Relaxed structures: P63/mmc LiO(11-20) on P42/nmc ZrO2(100)

1 cell of LiO(11-20) on 2 of ZrO2(100), with [1-100] along [001]; the film is strained by −3.1% and −4.9% in the plane and +1.3% along its normal. The learned potential PET-MAD placed the film on the substrate, for up to three pairs of terminations. DFT then relaxed up to 6 Å on each side of the interface, with the rest of the substrate held and the rest of the film rigid, and the same atoms of each slab alone.

The interface (44 Li, 88 O and 22 Zr atoms), relaxed in r2SCAN+rVV10:
154
Lattice="0 5.2012 0 -7.1917 0 0 0 0 50.4" pbc="T T F"
O -5.395 0.977 7.325
O -1.799 0.977 7.325
O -5.395 3.428 7.38
O -1.799 3.428 7.38
Zr -3.596 2.107 7.665
Zr 0 2.107 7.665
Zr -5.393 4.759 8.93
Zr -1.797 4.759 8.93
O -7.19 0.749 9.184
O -3.594 0.749 9.184
O -3.597 3.389 9.217
O -0.001 3.389 9.217
O -5.396 4.185 10.994
O -1.8 4.185 10.994
O -5.393 1.598 11.149
O -1.797 1.598 11.149
Zr -7.189 2.546 11.152
Zr -3.593 2.546 11.152
Zr -5.394 0 12.836
Zr -1.798 0 12.836
O -3.596 1.041 12.836
O 0 1.041 12.836
O -3.596 3.642 12.836
O 0 3.642 12.836
O -5.394 1.559 14.634
O -1.798 1.559 14.634
Zr -3.596 2.601 14.634
Zr 0 2.601 14.634
O -5.394 4.16 14.634
O -1.798 4.16 14.634
Zr -5.394 0 16.432
Zr -1.798 0 16.432
O -3.596 1.041 16.432
O 0 1.041 16.432
O -3.596 3.642 16.432
O 0 3.642 16.432
O -5.394 1.559 18.23
O -1.798 1.559 18.23
Zr -3.596 2.601 18.23
Zr 0 2.601 18.23
O -5.394 4.16 18.23
O -1.798 4.16 18.23
Zr -5.394 0 20.028
Zr -1.798 0 20.028
O -3.596 1.041 20.028
O 0 1.041 20.028
O -3.596 3.642 20.028
O 0 3.642 20.028
O -5.397 1.644 21.607
O -1.863 4.131 21.743
Zr -7.159 2.574 21.791
Zr -3.581 2.616 21.84
O -5.35 4.163 21.915
O -1.763 1.492 21.952
O -3.81 1.087 23.534
O -0.25 3.703 23.575
Zr -1.779 5.162 23.598
O -6.966 1.076 23.731
O -3.326 3.691 23.749
Zr -5.386 4.986 23.8
O -5.452 3.312 24.928
O -1.855 1.49 24.958
Zr -3.7 2.261 25.318
Zr -0.159 2.579 25.33
O -5.035 0.781 25.86
O -1.471 4.03 25.878
Li -0.332 4.976 27.237
Li -3.884 5.061 27.243
O -2.671 1.62 27.374
O -1.159 1.603 27.424
O -6.263 3.217 27.358
O -4.749 3.232 27.406
Li -5.517 1.51 27.489
Li -1.932 3.321 27.511
Li -5.563 4.13 28.94
O -6.305 0.672 28.969
O -4.786 0.672 28.997
Li -1.968 0.717 28.957
Li -3.752 2.432 29.012
Li -0.151 2.413 29.005
O -2.71 4.174 28.979
O -1.191 4.178 29
O -2.713 1.548 30.546
O -6.309 3.289 30.541
Li -3.757 5.022 30.549
Li -0.159 5.029 30.538
Li -5.552 1.538 30.553
O -1.199 1.563 30.555
O -4.796 3.302 30.551
Li -1.951 3.312 30.557
O -6.31 0.668 32.126
O -4.801 0.738 32.131
Li -1.959 0.704 32.128
Li -3.756 2.424 32.129
Li -0.159 2.425 32.128
Li -5.551 4.15 32.129
O -2.711 4.115 32.127
O -1.2 4.184 32.128
Li -5.551 1.549 33.698
O -2.711 1.514 33.696
O -1.2 1.583 33.698
O -6.31 3.268 33.696
O -4.801 3.339 33.701
Li -1.959 3.304 33.698
Li -3.756 5.025 33.699
Li -0.159 5.026 33.698
O -6.31 0.668 35.265
O -4.801 0.738 35.27
Li -1.959 0.704 35.268
Li -3.756 2.424 35.269
Li -0.159 2.425 35.268
Li -5.551 4.15 35.268
O -2.711 4.115 35.266
O -1.2 4.184 35.268
Li -5.551 1.549 36.838
O -2.711 1.514 36.836
O -1.2 1.583 36.837
O -6.31 3.268 36.835
O -4.801 3.339 36.84
Li -1.959 3.304 36.838
Li -3.756 5.025 36.839
Li -0.159 5.026 36.837
O -6.31 0.668 38.405
O -4.801 0.738 38.41
Li -1.959 0.704 38.407
Li -3.756 2.424 38.408
Li -0.159 2.425 38.407
Li -5.551 4.15 38.408
O -2.711 4.115 38.406
O -1.2 4.184 38.407
Li -3.758 5.027 39.926
Li -0.16 5.025 39.94
O -2.712 1.519 39.956
O -1.2 1.533 39.96
Li -5.555 1.577 39.973
O -6.308 3.318 39.956
O -4.796 3.332 39.96
Li -1.957 3.277 39.973
Li -1.959 0.657 41.507
Li -5.554 4.194 41.507
O -6.303 0.778 41.571
O -4.803 0.78 41.572
Li -3.757 2.426 41.563
Li -0.161 2.422 41.564
O -2.706 4.071 41.569
O -1.206 4.071 41.576
Li -3.755 5.024 42.888
Li -0.159 5.027 42.891
O -2.712 1.374 43.074
O -1.2 1.373 43.08
Li -5.549 1.826 43.138
Li -1.953 3.026 43.138
O -6.307 3.475 43.075
O -4.795 3.476 43.078

The strained slab of P63/mmc LiO(11-20) alone (44 Li and 44 O atoms), relaxed in r2SCAN+rVV10:
88
Lattice="0 5.2012 0 -7.1917 0 0 0 0 28.8" pbc="T T F"
Li -5.56 1.826 6.488
Li -1.973 3.054 6.487
O -2.73 1.403 6.577
O -1.212 1.404 6.573
O -6.323 3.474 6.573
O -4.806 3.477 6.578
Li -0.172 5.04 6.746
Li -3.768 5.04 6.755
Li -1.97 0.678 8.14
O -6.319 0.789 8.073
O -4.813 0.792 8.078
Li -3.768 2.441 8.073
Li -0.173 2.439 8.064
O -2.722 4.088 8.077
O -1.216 4.09 8.073
Li -5.567 4.202 8.14
O -2.728 1.535 9.703
O -1.212 1.548 9.703
Li -5.568 1.59 9.677
O -6.325 3.332 9.703
O -4.808 3.346 9.705
Li -1.969 3.29 9.677
Li -3.768 5.042 9.718
Li -0.173 5.04 9.701
O -6.323 0.682 11.258
Li -1.973 0.718 11.26
O -4.814 0.752 11.263
Li -3.769 2.439 11.261
Li -0.172 2.44 11.26
O -2.725 4.13 11.259
Li -5.564 4.164 11.261
O -1.214 4.198 11.26
O -2.725 1.529 12.829
Li -5.564 1.564 12.83
O -1.214 1.598 12.83
O -6.323 3.283 12.828
Li -1.973 3.319 12.83
O -4.814 3.353 12.833
Li -3.769 5.039 12.831
Li -0.172 5.04 12.83
O -6.323 0.682 14.398
Li -1.973 0.718 14.4
O -4.814 0.752 14.402
Li -3.769 2.439 14.401
Li -0.172 2.44 14.4
O -2.725 4.13 14.398
Li -5.564 4.164 14.4
O -1.214 4.198 14.4
O -2.725 1.529 15.968
Li -5.564 1.564 15.97
O -1.214 1.598 15.97
O -6.323 3.283 15.967
Li -1.973 3.319 15.97
O -4.814 3.353 15.972
Li -3.769 5.039 15.971
Li -0.172 5.04 15.969
O -6.323 0.682 17.537
Li -1.973 0.718 17.539
O -4.814 0.752 17.542
Li -3.769 2.439 17.54
Li -0.172 2.44 17.539
O -2.725 4.13 17.538
Li -5.564 4.164 17.54
O -1.214 4.198 17.539
O -2.725 1.534 19.088
O -1.213 1.548 19.092
Li -5.569 1.591 19.105
O -6.321 3.333 19.088
O -4.81 3.347 19.092
Li -1.971 3.291 19.105
Li -3.772 5.041 19.058
Li -0.174 5.04 19.072
Li -1.972 0.671 20.639
Li -5.567 4.208 20.639
O -6.317 0.792 20.703
O -4.817 0.795 20.704
Li -3.77 2.441 20.695
Li -0.174 2.436 20.696
O -2.719 4.085 20.701
O -1.219 4.085 20.708
Li -3.768 5.039 22.02
Li -0.172 5.041 22.023
O -2.725 1.389 22.206
O -1.214 1.388 22.212
O -6.321 3.49 22.207
O -4.808 3.491 22.21
Li -5.562 1.84 22.27
Li -1.967 3.04 22.27
